Relaxed surfaces of YMnFe4 (F-43m)

Miller indices refer to the conventional cell with roughly a = 7.1 Å. A slab's termination, or an adsorbate's site, needn't be the most stable one. Unless it was free, the lattice is the bulk crystal's, which may come from another functional.

A (111) slab (12 Fe, 3 Mn and 3 Y atoms, net moment 41.6 μB), relaxed in r2SCAN with the first 8 atoms held:
18
Lattice="5.0219 0 0 -2.511 4.3491 0 0 0 27.0847" pbc="T T F"
Fe 2.511 1.45 11.234
Y 0 2.899 11.75
Fe 1.252 0.723 13.289
Fe 3.77 0.723 13.289
Fe 2.511 2.903 13.289
Mn 0 2.899 14.826
Fe 0 0 15.334
Y 2.511 1.45 15.851
Y 0 0 7.611
Fe 2.511 0.009 9.238
Fe 1.264 2.17 9.238
Fe 3.758 2.17 9.238
Mn 0 0 10.525
Fe 0 1.428 17.484
Fe -1.275 3.635 17.484
Fe 1.275 3.635 17.484
Mn 2.511 1.45 18.757
Fe 0 2.899 19.328

A (111) slab (12 Fe, 3 Mn and 3 Y atoms, net moment 41.8 μB), relaxed in r2SCAN with the first 6 atoms held:
18
Lattice="5.0219 0 0 -2.511 4.3491 0 0 0 26.0622" pbc="T T F"
Fe 2.511 0.004 11.75
Fe 1.259 2.173 11.75
Fe 3.763 2.173 11.75
Mn 0 0 13.287
Fe 2.511 1.45 13.795
Y 0 2.899 14.312
Fe 0 1.446 7.694
Fe -1.259 3.626 7.694
Fe 1.259 3.626 7.694
Mn 2.511 1.45 9.087
Fe 0 2.899 9.637
Y 0 0 10.21
Fe 1.281 0.739 15.949
Fe 3.741 0.739 15.949
Fe 2.511 2.87 15.949
Mn 0 2.899 17.218
Fe 0 0 17.815
Y 2.511 1.45 18.524

A (110) slab (40 Fe, 10 Mn and 10 Y atoms, net moment 137.6 μB), relaxed in r2SCAN:
60
Lattice="7.102 0 0 0 10.0438 0 0 0 27.8611" pbc="T T F"
Fe 2.56 5 7.737
Fe 6.288 7.55 7.85
Y 3.653 2.408 8.735
Y 3.487 7.666 8.679
Fe 0.863 3.742 8.928
Fe 0.825 1.217 8.992
Mn 5.309 5.151 9.034
Fe 0.875 6.256 8.955
Fe 0.818 8.785 9.084
Mn 5.491 9.935 9.179
Fe 2.718 4.994 10.052
Fe 2.665 0.013 10.219
Fe 6.255 2.48 10.224
Fe 6.161 7.524 10.177
Fe 4.42 1.261 11.341
Mn 1.845 2.503 11.263
Fe 4.409 3.752 11.328
Mn 1.849 7.527 11.305
Y 0.021 5.011 11.429
Fe 4.383 6.289 11.376
Fe 4.4 8.768 11.379
Y 0.032 10.038 11.565
Fe 2.697 5.009 12.622
Fe 2.694 0.008 12.699
Fe 6.198 2.524 12.677
Fe 6.162 7.509 12.706
Y 3.539 2.511 13.931
Fe 0.903 3.748 13.873
Mn 5.261 5.039 13.868
Fe 0.892 6.285 13.867
Y 3.506 7.533 13.931
Fe 0.903 1.274 13.988
Fe 0.892 8.78 13.994
Mn 5.261 10.027 13.993
Fe 2.697 0.013 15.239
Fe 6.198 2.497 15.184
Fe 2.694 5.014 15.162
Fe 6.162 7.557 15.155
Y 0.032 5.028 16.296
Y 0.021 0.011 16.432
Fe 4.409 1.269 16.533
Fe 4.42 3.761 16.52
Fe 4.4 6.298 16.482
Fe 4.383 8.776 16.485
Mn 1.845 2.519 16.598
Mn 1.849 7.539 16.556
Fe 6.255 2.541 17.637
Fe 2.665 5.009 17.642
Fe 6.161 7.542 17.684
Fe 2.718 0.028 17.81
Mn 5.491 5.131 18.682
Fe 0.818 6.28 18.777
Mn 5.309 9.915 18.827
Fe 0.863 1.28 18.933
Fe 0.825 3.805 18.869
Fe 0.875 8.809 18.907
Y 3.653 2.614 19.126
Y 3.487 7.4 19.182
Fe 6.288 7.516 20.011
Fe 2.56 0.022 20.124

A (311) slab (20 Fe, 5 Mn and 5 Y atoms, net moment 69.7 μB), relaxed in r2SCAN with the first 11 atoms held:
30
Lattice="5.0219 0 0 -2.511 8.3279 0 0 0 25.2044" pbc="T T F"
Fe 1.259 2.649 10.865
Fe 3.763 2.649 10.865
Fe 0 6.812 10.859
Mn 2.511 5.3 11.13
Fe 2.511 0.761 11.933
Y 0 4.542 12.736
Fe 2.511 3.026 13.001
Fe -1.259 7.191 13.006
Fe 1.259 7.191 13.006
Mn 0 1.514 13.272
Fe 2.511 5.303 14.074
Fe 0 0.019 7.856
Y 2.511 3.752 8.325
Fe -1.26 6.467 8.807
Fe 1.26 6.467 8.807
Fe 0 2.209 8.871
Mn 2.511 0.687 9.115
Fe 0 4.54 9.797
Y 2.511 8.314 10.672
Y 2.511 0.733 14.791
Fe 1.274 3.463 15.219
Fe 3.748 3.463 15.219
Fe 2.511 7.473 15.197
Mn 0 6.04 15.431
Fe 0 1.506 16.196
Fe 0 3.636 17.229
Y 2.511 5.331 17.161
Fe -1.245 8.023 17.168
Fe 1.245 8.023 17.168
Mn 2.511 2.187 17.298

A (100) slab (24 Fe, 6 Mn and 6 Y atoms, net moment 83.7 μB), relaxed in r2SCAN with the first 16 atoms held:
36
Lattice="5.0219 0 0 0 10.0438 0 0 0 25.9531" pbc="T T F"
Fe 1.259 2.511 11.201
Fe 3.763 2.511 11.201
Fe 1.259 7.533 11.201
Fe 3.763 7.533 11.201
Mn 2.511 0 12.091
Mn 2.511 5.022 12.091
Fe 0 1.252 12.981
Fe 0 3.77 12.981
Fe 0 6.274 12.981
Fe 0 8.791 12.981
Y 2.511 2.511 13.867
Y 2.511 7.533 13.867
Fe 1.252 0 14.752
Fe 3.77 0 14.752
Fe 1.252 5.022 14.752
Fe 3.77 5.022 14.752
Fe 1.208 5.025 7.804
Fe 3.814 5.025 7.804
Mn 0 2.706 8.703
Mn 0 7.342 8.7
Fe 2.511 3.762 9.39
Fe 2.511 6.286 9.389
Fe 2.511 1.352 9.483
Fe 2.511 8.696 9.493
Y 0 0.001 10.284
Y 0 5.022 10.417
Mn 0 7.533 15.498
Mn 0 2.508 15.693
Fe 2.511 6.286 16.412
Fe 2.511 8.776 16.406
Fe 2.511 1.239 16.531
Fe 2.511 3.786 16.536
Y 0 5.187 17.494
Y 0 9.88 17.489
Fe 1.194 2.512 18.096
Fe 3.828 2.512 18.096

A (331) slab (56 Fe, 14 Mn and 14 Y atoms, net moment 194.6 μB), relaxed in r2SCAN with the first 30 atoms held:
84
Lattice="10.0438 0 0 2.511 10.945 0 0 0 26.7052" pbc="T T F"
Fe 1.259 1.438 11.721
Fe 3.763 1.438 11.721
Fe 6.281 1.438 11.721
Fe 8.785 1.438 11.721
Fe 2.511 6.914 11.717
Fe 7.533 6.914 11.717
Mn 2.511 9.793 12.332
Mn 7.533 9.793 12.332
Fe 5.022 3.459 12.538
Fe 10.044 3.459 12.538
Y 5.022 8.065 12.739
Y 10.044 8.065 12.739
Fe 2.511 0.001 13.346
Fe 7.533 0.001 13.346
Fe 3.77 5.47 13.351
Fe 6.274 5.47 13.351
Fe 8.791 5.47 13.351
Fe 11.296 5.47 13.351
Mn 2.511 2.88 13.961
Mn 7.533 2.88 13.961
Fe 2.511 7.492 14.167
Fe 7.533 7.492 14.167
Y 5.022 1.152 14.368
Y 10.044 1.152 14.368
Fe 5.022 4.034 14.976
Fe 10.044 4.034 14.976
Fe 3.763 9.503 14.98
Fe 6.281 9.503 14.98
Fe 8.785 9.503 14.98
Fe 11.302 9.503 14.98
Fe 5.021 2.391 7.812
Y 5.013 6.93 7.797
Y 10.054 6.912 7.818
Fe 1.237 4.305 8.569
Fe 3.785 4.348 8.567
Fe 6.26 4.348 8.562
Fe 8.806 4.305 8.564
Fe 4.988 9.792 8.621
Fe 10.079 9.781 8.622
Mn 2.645 1.798 9.247
Mn 7.4 1.801 9.244
Y 10.043 0.116 9.299
Y 7.535 10.853 9.35
Fe 2.502 6.318 9.357
Fe 7.544 6.319 9.353
Fe 5.022 2.865 10.092
Fe 3.764 8.338 10.083
Fe 6.243 8.303 10.103
Fe 8.824 8.301 10.11
Fe 11.304 8.337 10.091
Fe 10.042 2.933 10.179
Mn 5.018 5.818 10.576
Mn 10.048 5.787 10.601
Fe 5.008 10.407 10.875
Fe 10.058 10.407 10.876
Y 2.517 4.057 11.159
Y 7.525 4.058 11.154
Mn 5.047 6.981 15.684
Mn 10.021 6.979 15.684
Fe 2.509 0.517 15.867
Fe 7.534 0.518 15.861
Y 2.512 5.216 15.936
Y 7.532 5.182 15.929
Fe 7.532 8.035 16.546
Fe 1.247 2.593 16.631
Fe 3.767 2.597 16.639
Fe 6.272 2.582 16.631
Fe 8.806 2.577 16.622
Fe 2.511 8.135 16.64
Mn 5.019 0.147 17.047
Mn 2.514 10.908 17.154
Fe 5.028 4.605 17.385
Fe 10.038 4.611 17.374
Y 5.149 9.229 17.796
Y 9.916 9.229 17.792
Fe 7.566 1.235 18.126
Fe 2.48 1.252 18.131
Fe 6.27 6.525 18.147
Fe 8.793 6.529 18.147
Fe 3.778 6.62 18.138
Fe 11.286 6.622 18.138
Mn 7.539 4.014 18.577
Mn 2.505 4.083 18.595
Fe 2.511 8.532 18.946

A (211) slab (64 Fe, 16 Mn and 16 Y atoms, net moment 223 μB), relaxed in r2SCAN with the first 28 atoms held:
96
Lattice="5.0219 0 0 0 24.6022 0 0 0 26.8976" pbc="T T F"
Fe 1.259 2.561 11.999
Fe 3.763 2.561 11.999
Fe 1.259 14.863 11.999
Fe 3.763 14.863 11.999
Fe 2.511 0.516 12.722
Mn 2.511 5.125 12.722
Fe 0 6.662 12.718
Y 2.511 8.201 12.722
Fe 2.511 12.818 12.722
Mn 2.511 17.427 12.722
Fe 0 18.963 12.718
Y 2.511 20.502 12.722
Fe 1.252 10.762 13.449
Fe 3.77 10.762 13.449
Fe 1.252 23.063 13.449
Fe 3.77 23.063 13.449
Mn 0 1.025 14.172
Fe 2.511 2.561 14.168
Y 0 4.1 14.172
Fe 0 8.717 14.172
Mn 0 13.326 14.172
Fe 2.511 14.863 14.168
Y 0 16.401 14.172
Fe 0 21.018 14.172
Fe 1.259 6.662 14.898
Fe 3.763 6.662 14.898
Fe 1.259 18.963 14.898
Fe 3.763 18.963 14.898
Fe 1.219 2.55 7.769
Fe 3.803 2.55 7.769
Y 0 8.316 8.181
Y 0 20.677 8.216
Fe 0 0.529 8.369
Fe 2.511 6.619 8.428
Fe 2.511 18.99 8.491
Mn 0 5.086 8.56
Fe 0 12.855 8.551
Mn 0 17.641 8.694
Fe 1.25 10.831 9.16
Fe 3.771 10.831 9.16
Fe 1.236 23.093 9.179
Fe 3.786 23.093 9.179
Y 2.511 16.251 9.645
Mn 2.511 1 9.713
Fe 0 2.578 9.799
Fe 2.511 8.744 9.763
Fe 2.511 21.054 9.818
Y 2.511 4.103 9.862
Mn 2.511 13.184 9.943
Fe 0 14.8 9.96
Fe 1.202 6.729 10.418
Fe 3.82 6.729 10.418
Fe 1.244 19.001 10.508
Fe 3.777 19.001 10.508
Mn 0 9.198 11.11
Fe 2.511 10.733 11.236
Fe 0 16.926 11.217
Mn 0 21.521 11.184
Fe 2.511 23.063 11.246
Y 0 0.016 11.282
Fe 0 4.647 11.275
Y 0 12.268 11.339
Y 2.511 24.564 15.546
Fe 0 10.771 15.64
Y 2.511 12.332 15.57
Fe 2.511 4.613 15.681
Mn 2.511 9.27 15.657
Fe 2.511 16.929 15.685
Mn 2.511 21.466 15.695
Fe 0 22.95 15.655
Fe 1.27 2.582 16.44
Fe 3.752 2.582 16.44
Fe 1.277 14.926 16.451
Fe 3.745 14.926 16.451
Mn 0 17.299 16.896
Fe 2.511 19.008 16.941
Fe 0 0.469 17.045
Mn 0 5.135 17.088
Fe 2.511 6.63 17.099
Y 0 8.24 17.061
Fe 0 12.858 17.079
Y 0 20.341 17.27
Fe 1.303 10.857 17.747
Fe 3.719 10.857 17.747
Fe 1.288 23.029 17.718
Fe 3.734 23.029 17.718
Mn 2.511 0.932 18.264
Mn 2.511 13.374 18.312
Fe 0 2.371 18.445
Fe 0 14.88 18.441
Fe 2.511 21.039 18.367
Fe 2.511 8.742 18.464
Y 2.511 16.69 18.577
Y 2.511 4.09 18.677
Fe 1.296 6.715 19.134
Fe 3.726 6.715 19.134

A (210) slab (28 Fe, 7 Mn and 7 Y atoms, net moment 97 μB), relaxed in r2SCAN with the first 15 atoms held:
42
Lattice="7.102 0 0 -3.551 7.9403 0 0 0 26.0204" pbc="T T F"
Mn 1.776 0.794 11.224
Fe 0.886 3.572 11.618
Fe 2.665 7.54 11.622
Y 0 6.352 12.018
Fe 4.437 1.192 12.418
Fe 2.665 5.164 12.414
Mn -1.776 3.97 12.812
Fe 2.665 2.776 13.21
Fe -2.665 6.748 13.206
Y 0 1.588 13.606
Fe 2.665 0.4 14.002
Fe 0.886 4.368 14.006
Mn 1.776 7.146 14.4
Fe 4.437 1.984 14.794
Fe -0.886 5.952 14.798
Fe 2.706 3.525 7.836
Fe 0.827 7.591 7.795
Mn 5.188 2.367 8.266
Fe 4.465 5.051 8.547
Fe 2.736 1.228 8.601
Y -3.48 7.937 8.615
Fe 0.881 2.817 9.276
Fe -0.878 6.74 9.274
Mn 1.768 5.556 9.609
Fe 4.492 0.371 10.011
Fe -0.867 4.365 10.026
Y 3.544 3.197 10.53
Fe -0.835 1.944 10.763
Fe 4.411 6.014 10.78
Y 3.508 4.739 15.07
Fe -0.876 3.587 15.637
Fe -2.6 7.555 15.595
Mn 1.749 2.393 16.024
Fe 6.206 1.225 16.403
Fe 0.855 5.121 16.368
Y 3.594 0.003 17.012
Fe 4.406 2.881 17.049
Fe 2.719 6.708 16.984
Mn -1.929 5.538 17.284
Fe 0.78 0.314 17.833
Fe 2.736 4.449 17.825
Y -0.1 3.199 18.336
